Relaxed surfaces of Ba3Pd4Bi4 (Immm)

Miller indices refer to the conventional cell with roughly a = 16.3 Å, b = 7.8 Å, c = 4.9 Å. A slab's termination, or an adsorbate's site, needn't be the most stable one. Unless it was free, the lattice is the bulk crystal's, which may come from another functional.

A (121) slab (12 Ba, 16 Bi and 16 Pd atoms), relaxed in r2SCAN+rVV10 with the first 22 atoms held:
44
Lattice="9.1417 0 0 -3.3206 11.0943 0 0 0 26.423" pbc="T T F"
Pd 0.645 8.08 10.848
Bi 1.24 10.979 11.088
Bi 0.077 1.225 11.448
Ba -0.435 4.784 11.351
Pd 6.481 2.089 11.61
Ba 4.293 9.377 11.738
Pd 5.425 5.572 11.865
Bi 2.687 6.435 12.027
Ba 3.2 2.877 12.125
Bi -1.796 7.775 12.388
Pd -1.201 10.675 12.628
Pd 5.348 0.816 13.795
Bi 5.942 3.715 14.035
Ba 0.947 8.614 14.298
Bi 1.459 5.056 14.396
Pd -1.279 5.919 14.558
Ba -0.146 2.113 14.685
Pd -2.335 9.402 14.813
Bi 4.069 10.265 14.975
Ba 4.582 6.707 15.072
Bi 2.907 0.511 15.335
Pd 3.501 3.411 15.575
Bi 4.852 8.649 8.236
Ba 6.96 0.888 8.413
Bi -0.131 7.167 8.39
Pd -0.781 4.55 8.482
Ba 3.039 5.696 8.556
Bi 1.148 2.564 8.753
Pd 2.313 9.018 9.041
Ba -1.374 10.286 8.983
Pd 3.929 2.084 9.364
Pd 6.561 6.834 9.546
Bi 5.897 4.013 9.601
Bi -1.75 7.478 16.822
Pd 6.727 4.657 16.877
Pd 0.217 9.407 17.059
Ba 5.52 1.205 17.44
Pd 1.834 2.473 17.382
Bi 2.999 8.927 17.67
Ba 1.108 5.795 17.867
Pd 4.927 6.941 17.941
Bi 4.278 4.324 18.033
Ba -2.813 10.603 18.01
Bi -0.706 2.842 18.187

A (101) slab (18 Ba, 24 Bi and 24 Pd atoms), relaxed in r2SCAN+rVV10 with the first 24 atoms held:
66
Lattice="9.1417 0 0 -3.0279 13.6449 0 0 0 30.18" pbc="T T F"
Ba 0.146 4.031 12.693
Ba 3.203 10.853 12.693
Ba 3.492 6.627 13.323
Ba -2.593 13.45 13.323
Bi 3.2 2.662 13.75
Bi 6.256 9.485 13.75
Pd 5.641 4.146 14.263
Pd 6.774 6.676 14.263
Pd -0.444 10.969 14.263
Pd 0.689 13.498 14.263
Bi 7.683 2.299 15.09
Bi 0.37 6.381 15.09
Bi 1.598 9.122 15.09
Bi 3.427 13.203 15.09
Pd 1.279 2.005 15.917
Pd 2.412 4.534 15.917
Pd 4.336 8.827 15.917
Pd 5.469 11.356 15.917
Bi 4.853 6.018 16.43
Bi -1.232 12.84 16.43
Ba 4.56 2.053 16.857
Ba -1.525 8.875 16.857
Ba 7.906 4.65 17.487
Ba 1.821 11.472 17.487
Ba 1.575 3.375 8.157
Ba 5.225 6.085 8.536
Ba -0.967 12.505 8.533
Bi 4.804 1.917 8.809
Bi -1.385 8.813 9.052
Bi 3.186 8.719 9.844
Bi 4.819 12.269 9.834
Pd 6.91 3.475 9.922
Pd -1.021 6.166 10.013
Pd 0.81 10.285 10.045
Pd 2.04 12.975 9.962
Bi -0.163 1.459 10.191
Bi 1.849 5.967 10.167
Pd 2.721 1.29 10.645
Pd 3.902 3.906 10.635
Pd 5.827 8.134 11.045
Pd -2.152 10.719 11.052
Bi 6.142 5.375 11.758
Bi 0.098 12.305 11.79
Ba 5.928 1.412 12.084
Ba -0.058 8.241 12.171
Ba 2.025 7.262 18.009
Ba 8.209 0.446 18.096
Bi 1.869 3.198 18.39
Bi 4.968 10.128 18.422
Pd 4.119 4.783 19.128
Pd 5.282 7.369 19.135
Pd 2.275 0.568 19.535
Pd -1.934 11.597 19.545
Bi 5.158 0.399 19.989
Bi 0.118 9.536 20.013
Pd 1.157 5.218 20.135
Pd -0.073 2.528 20.218
Pd 2.988 9.336 20.167
Bi 6.29 3.234 20.346
Bi -1.219 6.784 20.336
Pd 4.199 12.027 20.258
Bi 3.353 6.69 21.128
Bi -2.836 13.586 21.371
Ba 2.934 2.997 21.647
Ba 5.884 9.418 21.644
Ba 0.393 12.128 22.023

A (231) slab (15 Ba, 20 Bi and 20 Pd atoms), relaxed in r2SCAN+rVV10 with the first 21 atoms held:
55
Lattice="9.1417 0 0 -1.9385 15.2129 0 0 0 26.2949" pbc="T T F"
Ba 2.329 13.847 11.508
Pd 3.501 4.661 11.619
Bi 7.39 0.385 11.852
Bi 2.907 1.77 11.946
Pd -0.953 14.72 11.86
Bi 7.324 8.99 12.199
Bi 2.841 10.375 12.293
Pd 0.104 11.253 12.285
Pd 6.73 6.099 12.526
Ba 5.964 12.126 12.637
Ba 1.236 7.544 13.147
Ba 5.649 2.963 13.658
Pd 4.883 8.99 13.769
Pd 2.368 3.836 14.01
Bi -0.37 4.714 14.002
Bi 4.289 6.099 14.096
Bi -0.435 13.319 14.349
Pd 3.424 0.369 14.434
Bi 4.223 14.704 14.443
Pd -1.03 10.428 14.675
Ba 0.143 1.242 14.787
Bi 0.507 1.783 7.766
Ba 3.427 3.61 8.106
Bi 4.653 0.418 8.22
Ba 5.842 14.026 8.533
Pd 7.126 1.755 8.675
Pd 2.046 13.056 8.749
Pd 2.203 0.296 9.38
Ba 0.577 9.447 9.368
Bi 3.9 11.084 9.393
Bi 1.795 6.124 9.743
Bi -0.442 12.734 9.95
Pd 6.692 10.807 10.084
Bi 5.963 4.596 10.32
Ba 4.723 7.826 10.316
Pd 5.209 1.924 10.529
Pd -0.653 6.806 10.678
Ba 0.004 3.329 10.847
Ba 2.468 11.759 15.448
Pd 3.125 8.283 15.617
Pd 6.404 13.165 15.766
Ba 6.89 7.263 15.979
Bi 5.651 10.493 15.975
Pd 4.922 4.281 16.21
Bi 2.913 2.354 16.344
Bi 0.676 8.965 16.552
Bi 7.714 4.004 16.902
Ba 1.895 5.641 16.927
Pd 0.268 14.793 16.915
Pd 0.425 2.033 17.546
Pd 4.487 13.334 17.62
Ba 5.771 1.063 17.762
Bi 6.961 14.671 18.075
Ba -0.956 11.479 18.189
Bi 1.965 13.306 18.529

A (211) slab (9 Ba, 12 Bi and 12 Pd atoms), relaxed in r2SCAN+rVV10 with the first 11 atoms held:
33
Lattice="9.0089 0 0 -1.6995 8.9824 0 0 0 26.504" pbc="T T F"
Pd 3.955 6.191 11.594
Bi 5.907 4.076 11.967
Bi 1.402 4.906 12.403
Pd 3.355 2.791 12.776
Ba 0 1.85 13.155
Bi 4.661 8.403 13.29
Pd 7.859 4.972 13.919
Ba 1.402 8.014 14.032
Pd 5.654 2.073 14.145
Bi 7.153 7.625 14.774
Ba 4.504 5.195 14.91
Bi -0.409 5.869 8.423
Pd 6.683 7.828 8.572
Bi 4.125 6.965 8.961
Ba 2.695 3.823 9.249
Bi 0.172 1.437 9.285
Pd 6.077 5.162 9.462
Ba 5.892 1.15 10.25
Pd 1.485 6.788 10.296
Pd -0.53 4.059 10.514
Bi 2.612 0.618 10.88
Ba 7.378 7.221 11.412
Bi 3.073 2.165 15.459
Pd 1.118 4.242 15.469
Bi 7.66 3.081 16.035
Pd 0.55 1.042 16.172
Ba 6.077 0.061 16.963
Pd 5.146 3.162 17.013
Pd 1.138 8.766 16.994
Bi 2.076 6.196 17.299
Ba 7.736 6.209 17.741
Ba 1.861 2.807 18.507
Bi 4.527 5.128 18.84

A (431) slab (18 Ba, 24 Bi and 24 Pd atoms), relaxed in r2SCAN+rVV10 with the first 25 atoms held:
66
Lattice="9.1417 0 0 -1.0894 16.7968 0 0 0 27.4327" pbc="T T F"
Ba 5.942 4.306 11.745
Ba 1.817 0.118 11.843
Ba 7.906 10.61 11.794
Bi 3.471 14.836 12.023
Pd 5.099 0.947 12.287
Pd 4.258 12.014 12.506
Bi 7.683 7.344 12.568
Bi 7.837 1.504 12.967
Pd 1.03 13.631 13.029
Pd 1.279 7.9 13.247
Bi 1.817 10.808 13.511
Ba 4.56 8.729 13.692
Ba 6.524 15.034 13.741
Ba 0.435 4.542 13.79
Bi 3.178 2.463 13.97
Pd 3.717 5.371 14.234
Bi 6.3 11.767 14.515
Pd 2.876 16.437 14.453
Bi 6.455 5.927 14.914
Pd 0.737 1.257 14.976
Pd -0.104 12.324 15.194
Bi 0.435 15.232 15.458
Ba 3.178 13.153 15.639
Ba 6.231 2.661 15.688
Ba 8.195 8.965 15.737
Ba 3.541 8.353 7.843
Ba 1.822 2.203 7.883
Bi 6.101 6.117 8.217
Bi 0.557 15.475 8.348
Bi 0.475 9.641 8.877
Pd 6.781 3.576 8.955
Pd 3.986 4.848 9.327
Pd 7.139 8.567 9.384
Ba 0.162 6.262 9.637
Ba 2.282 12.573 9.62
Bi 4.579 2.056 9.744
Ba 6.13 16.505 9.652
Pd 2.786 16.251 9.755
Bi 4.821 10.318 10.308
Bi -0.131 2.88 10.5
Pd 4.94 7.484 10.468
Bi -0.694 13.919 10.743
Pd 2.398 9.093 10.948
Pd 5.804 13.582 11.01
Pd 2.587 3.403 11.237
Bi 2.907 6.216 11.663
Bi 2.111 7.009 15.766
Pd 2.476 9.805 16.113
Pd 2.533 4.054 16.414
Pd 7.254 16.493 16.491
Bi 4.618 16.149 16.779
Pd 0.091 5.715 17.018
Bi 5.119 10.577 17.099
Bi 0.172 2.868 17.164
Pd 6.722 5.125 17.749
Pd 1.127 13.827 17.703
Bi 0.771 11.163 17.794
Ba 2.753 0.699 17.857
Ba 7.007 13.517 17.894
Pd 1.003 8.334 18.011
Ba 4.599 7.316 18.08
Pd 7.537 9.855 18.427
Bi 4.435 3.819 18.486
Bi 3.438 14.476 19.031
Bi 7.97 7.235 19.168
Ba 1.309 4.881 19.639
